Relaxed structures: Cr(110) on PbWO4(101) (scheelite structure)

The metal film is strained to fit the substrate, and the learned potential PET-MAD placed it. DFT then relaxed the substrate's upper half and the film's two nearest planes, with the rest of the film rigid.

The substrate's slab alone (48 O, 12 Pb and 12 W atoms), relaxed in r2SCAN+rVV10:
72
Lattice="-5.0111 5.0349 0 -11.2886 -10.0697 0 0 0 27.4649" pbc="T T F"
O -11.074 -6.171 5.5
O -8.982 -1.136 5.5
O -1.878 -1.137 5.5
Pb -15.682 -5.429 5.634
Pb -8.578 -5.429 5.634
Pb -6.486 -0.395 5.634
O -13.804 -6.939 6.036
O -11.712 -1.904 6.036
O -4.608 -1.904 6.036
O -13.634 -4.142 6.412
O -6.531 -4.143 6.412
O -4.438 0.892 6.412
W -12.147 -6.912 6.676
W -10.054 -1.877 6.676
W -2.95 -1.877 6.676
O -11.57 -8.626 6.915
O -9.478 -3.591 6.915
O -7.385 1.444 6.915
O -9.138 -6.584 7.589
O -7.046 -1.549 7.589
O -4.953 3.486 7.589
W -13.569 -3.242 7.921
W -6.465 -3.242 7.921
W -4.372 1.793 7.921
O -12.035 -6.034 8.241
O -9.942 -0.999 8.241
O -2.839 -0.999 8.241
O -11.941 -3.136 8.644
O -4.838 -3.136 8.644
O -2.745 1.899 8.644
O -14.589 -4.162 9.067
O -7.486 -4.162 9.067
O -5.393 0.873 9.067
Pb -10.022 -4.692 9.182
Pb -7.93 0.343 9.182
Pb -0.826 0.343 9.182
Pb -13.491 -6.158 10.389
Pb -11.398 -1.123 10.389
Pb -4.295 -1.123 10.389
O -8.967 -6.832 10.479
O -6.874 -1.797 10.479
O -4.782 3.238 10.479
O -11.64 -7.769 10.931
O -9.548 -2.735 10.931
O -7.455 2.3 10.931
O -11.518 -4.871 11.332
O -9.426 0.164 11.332
O -2.322 0.164 11.332
W -9.999 -7.687 11.645
W -7.907 -2.653 11.645
W -5.814 2.382 11.645
O -14.437 -4.346 11.99
O -7.333 -4.346 11.99
O -5.24 0.689 11.99
O -11.968 -2.27 12.655
O -4.865 -2.27 12.655
O -2.772 2.765 12.655
W -11.388 -3.976 12.89
W -9.296 1.058 12.89
W -2.192 1.058 12.89
O -9.895 -6.746 13.133
O -7.802 -1.711 13.133
O -5.709 3.324 13.133
O -11.815 -8.983 13.52
O -9.722 -3.948 13.52
O -7.63 1.087 13.52
Pb -15.002 -5.494 13.933
Pb -7.898 -5.494 13.933
Pb -5.806 -0.459 13.933
O -12.449 -4.717 14.068
O -5.346 -4.717 14.068
O -3.253 0.318 14.068

The strained film alone (72 Cr atoms), relaxed in r2SCAN+rVV10:
72
Lattice="-5.0111 5.0349 0 -11.2886 -10.0697 0 0 0 27.4649" pbc="T T F"
Cr -12.101 -7.653 16.353
Cr -10.22 -5.975 16.353
Cr -13.144 -5.415 16.353
Cr -16.069 -4.856 16.353
Cr -8.338 -4.296 16.353
Cr -11.263 -3.737 16.353
Cr -14.188 -3.178 16.353
Cr -6.457 -2.618 16.353
Cr -9.382 -2.059 16.353
Cr -12.306 -1.499 16.353
Cr -4.576 -0.94 16.353
Cr -7.5 -0.38 16.353
Cr -10.425 0.179 16.353
Cr -2.694 0.738 16.353
Cr -5.619 1.298 16.353
Cr -8.543 1.857 16.353
Cr -3.737 2.976 16.353
Cr -6.662 3.536 16.353
Cr -10.639 -7.933 18.457
Cr -13.564 -7.373 18.457
Cr -8.758 -6.255 18.457
Cr -11.682 -5.695 18.457
Cr -14.607 -5.136 18.457
Cr -6.876 -4.576 18.457
Cr -9.801 -4.017 18.457
Cr -12.726 -3.457 18.457
Cr -4.995 -2.898 18.457
Cr -7.919 -2.339 18.457
Cr -10.844 -1.779 18.457
Cr -3.113 -1.22 18.457
Cr -6.038 -0.66 18.457
Cr -8.963 -0.101 18.457
Cr -1.232 0.459 18.457
Cr -4.157 1.018 18.457
Cr -7.081 1.577 18.457
Cr -5.2 3.256 18.457
Cr -12.102 -7.653 20.567
Cr -10.22 -5.975 20.567
Cr -13.145 -5.415 20.567
Cr -16.069 -4.856 20.567
Cr -8.339 -4.296 20.567
Cr -11.263 -3.737 20.567
Cr -14.188 -3.178 20.567
Cr -6.457 -2.618 20.567
Cr -9.382 -2.059 20.567
Cr -12.307 -1.499 20.567
Cr -4.576 -0.94 20.567
Cr -7.501 -0.38 20.567
Cr -10.425 0.179 20.567
Cr -2.694 0.738 20.567
Cr -5.619 1.298 20.567
Cr -8.544 1.857 20.567
Cr -3.738 2.976 20.567
Cr -6.662 3.536 20.567
Cr -10.639 -7.933 22.649
Cr -13.564 -7.373 22.649
Cr -8.758 -6.254 22.649
Cr -11.682 -5.695 22.649
Cr -14.607 -5.136 22.649
Cr -6.876 -4.576 22.649
Cr -9.801 -4.017 22.649
Cr -12.726 -3.457 22.649
Cr -4.995 -2.898 22.649
Cr -7.92 -2.338 22.649
Cr -10.844 -1.779 22.649
Cr -3.113 -1.22 22.649
Cr -6.038 -0.66 22.649
Cr -8.963 -0.101 22.649
Cr -1.232 0.459 22.649
Cr -4.157 1.018 22.649
Cr -7.081 1.578 22.649
Cr -5.2 3.256 22.649
